Relaxed crystal structures

SrGeN2 (P21/c), relaxed in HSE06:
{"group": "P2_1/c", "cell": {"a": 5.979, "b": 7.749, "c": 5.623, "beta": 111.14}, "sites": [["Sr", "4e", 0.3456, 0.5948, 0.1762], ["Ge", "4e", 0.1025, 0.1442, 0.0928], ["N", "4e", 0.2238, 0.5809, 0.5722], ["N", "4e", 0.2071, 0.1829, 0.4384]]}

Li4Sr3Ge2N6 (C2/m), relaxed in HSE06:
{"group": "C2/m", "cell": {"a": 6.238, "b": 10.499, "c": 5.977, "beta": 88.93}, "sites": [["Sr", "2a", 0, 0, 0], ["Sr", "4g", 0, 0.3233, 0], ["Ge", "4i", 0.3199, 0, 0.6211], ["Li", "8j", 0.3409, 0.3223, 0.6101], ["N", "4i", 0.3707, 0, 0.3036], ["N", "8j", 0.1868, 0.1502, 0.7256]]}

Sr5Ge2N6 (C2/m), relaxed in r2SCAN:
{"group": "C2/m", "cell": {"a": 6.864, "b": 10.552, "c": 6.427, "beta": 99.49}, "sites": [["Sr", "4g", 0, 0.279, 0], ["Sr", "4h", 0, 0.1714, 0.5], ["Sr", "2d", 0.5, 0, 0.5], ["Ge", "4i", 0.1664, 0, 0.1389], ["N", "4i", 0.8852, 0, 0.1646], ["N", "8j", 0.2795, 0.1495, 0.2629]]}

Sr5Ge2N6 (C2/c), relaxed in HSE06:
{"group": "C2/c", "cell": {"a": 10.929, "b": 6.093, "c": 13.482, "beta": 89.93}, "sites": [["Sr", "8f", 0.3427, 0.0175, 0.0003], ["Sr", "8f", 0.1614, 0.1601, 0.2138], ["Sr", "4e", 0, 0.6471, 0.25], ["Ge", "8f", 0.9396, 0.0554, 0.0786], ["N", "8f", 0.9651, 0.3288, 0.1343], ["N", "8f", 0.8296, 0.8758, 0.1446], ["N", "8f", 0.1003, 0.919, 0.0595]]}

Sr3Ca2Ge2N6 (C2/c), relaxed in HSE06:
{"group": "C2/c", "cell": {"a": 10.162, "b": 6.444, "c": 13.263, "beta": 100.94}, "sites": [["Sr", "4e", 0, 0.1155, 0.25], ["Sr", "8f", 0.0609, 0.2376, 0.9972], ["Ca", "8f", 0.1532, 0.4148, 0.7167], ["Ge", "8f", 0.22, 0.3698, 0.4207], ["N", "8f", 0.0513, 0.4651, 0.3694], ["N", "8f", 0.1552, 0.056, 0.6567], ["N", "8f", 0.2171, 0.0691, 0.4366]]}

Ba2Sr3Ge2N6 (C2/c), relaxed in HSE06:
{"group": "C2/c", "cell": {"a": 10.39, "b": 6.784, "c": 13.79, "beta": 98.44}, "sites": [["Sr", "4e", 0, 0.1132, 0.25], ["Ba", "8f", 0.0569, 0.2364, 0.9896], ["Sr", "8f", 0.1553, 0.434, 0.7134], ["Ge", "8f", 0.2237, 0.361, 0.4199], ["N", "8f", 0.0586, 0.4404, 0.3677], ["N", "8f", 0.1511, 0.066, 0.6575], ["N", "8f", 0.2255, 0.0767, 0.4438]]}

Ba3Sr2Ge2N6 (C2/c), relaxed in HSE06:
{"group": "C2/c", "cell": {"a": 10.459, "b": 6.957, "c": 13.798, "beta": 100.02}, "sites": [["Ba", "4e", 0, 0.1103, 0.25], ["Ba", "8f", 0.0539, 0.2328, 0.9915], ["Sr", "8f", 0.1552, 0.4284, 0.714], ["Ge", "8f", 0.222, 0.3649, 0.4221], ["N", "8f", 0.0594, 0.4611, 0.3725], ["N", "8f", 0.1558, 0.0738, 0.6562], ["N", "8f", 0.2127, 0.0864, 0.4408]]}

Ba4SrGe2N6 (Cc), relaxed in r2SCAN:
{"group": "Cc", "cell": {"a": 10.573, "b": 6.998, "c": 14.039, "beta": 100.16}, "sites": [["Ba", "4a", 0, 0.1117, 0.25], ["Ba", "4a", 0.0553, 0.2187, 0.9922], ["Ba", "4a", 0.9469, 0.7545, 0.006], ["Sr", "4a", 0.1525, 0.4318, 0.7121], ["Ba", "4a", 0.8406, 0.5828, 0.2844], ["Ge", "4a", 0.2218, 0.385, 0.4245], ["Ge", "4a", 0.7753, 0.6514, 0.5774], ["N", "4a", 0.0608, 0.4752, 0.3714], ["N", "4a", 0.939, 0.5595, 0.6243], ["N", "4a", 0.1497, 0.0857, 0.6513], ["N", "4a", 0.8443, 0.9562, 0.35], ["N", "4a", 0.2094, 0.1072, 0.4428], ["N", "4a", 0.7815, 0.9322, 0.561]]}

Ba6Sr3CaGe4N12 (P1), relaxed in HSE06:
{"group": "P1", "cell": {"a": 6.225, "b": 6.28, "c": 13.747, "alpha": 98.84, "beta": 98.17, "gamma": 67.38}, "sites": [["Ba", "1a", 0.8897, 0.1103, 0.25], ["Ba", "1a", 0.1048, 0.8915, 0.7473], ["Ba", "1a", 0.8232, 0.2781, 0.9877], ["Ba", "1a", 0.7111, 0.188, 0.5092], ["Ba", "1a", 0.1802, 0.7055, 0.006], ["Ba", "1a", 0.2913, 0.8268, 0.4929], ["Ca", "1a", 0.7186, 0.5809, 0.7158], ["Sr", "1a", 0.4138, 0.2689, 0.7825], ["Sr", "1a", 0.2724, 0.4168, 0.2856], ["Sr", "1a", 0.5857, 0.724, 0.2124], ["Ge", "1a", 0.8542, 0.5929, 0.4226], ["Ge", "1a", 0.4155, 0.137, 0.0761], ["Ge", "1a", 0.1334, 0.4264, 0.5802], ["Ge", "1a", 0.5878, 0.848, 0.9183], ["N", "1a", 0.5948, 0.5254, 0.3712], ["N", "1a", 0.4808, 0.3978, 0.1253], ["N", "1a", 0.3985, 0.4895, 0.6287], ["N", "1a", 0.5265, 0.5863, 0.8687], ["N", "1a", 0.0611, 0.253, 0.6596], ["N", "1a", 0.7667, 0.9036, 0.8359], ["N", "1a", 0.919, 0.7726, 0.3439], ["N", "1a", 0.232, 0.0769, 0.1556], ["N", "1a", 0.1221, 0.3054, 0.4427], ["N", "1a", 0.7051, 0.8686, 0.0558], ["N", "1a", 0.8627, 0.7115, 0.5606], ["N", "1a", 0.2995, 0.1166, 0.939]]}

Ba3Sr2Ge2N6 (C2/c), relaxed in HSE06:
{"group": "C2/c", "cell": {"a": 11.191, "b": 6.272, "c": 13.869, "beta": 87.46}, "sites": [["Ba", "8f", 0.3431, 0.0201, 0.0015], ["Sr", "8f", 0.1586, 0.1578, 0.2124], ["Ba", "4e", 0, 0.6482, 0.25], ["Ge", "8f", 0.9381, 0.0516, 0.0801], ["N", "8f", 0.9606, 0.3146, 0.1378], ["N", "8f", 0.8269, 0.8822, 0.1486], ["N", "8f", 0.0951, 0.9239, 0.0556]]}

Ba3Sr2Ge2N6 (C2/m), relaxed in HSE06:
{"group": "C2/m", "cell": {"a": 7.115, "b": 10.762, "c": 6.61, "beta": 80.78}, "sites": [["Ba", "2a", 0, 0, 0], ["Ba", "4h", 0, 0.2136, 0.5], ["Sr", "4g", 0, 0.3291, 0], ["Ge", "4i", 0.3464, 0, 0.6441], ["N", "4i", 0.3823, 0, 0.3461], ["N", "8j", 0.2394, 0.1468, 0.7677]]}
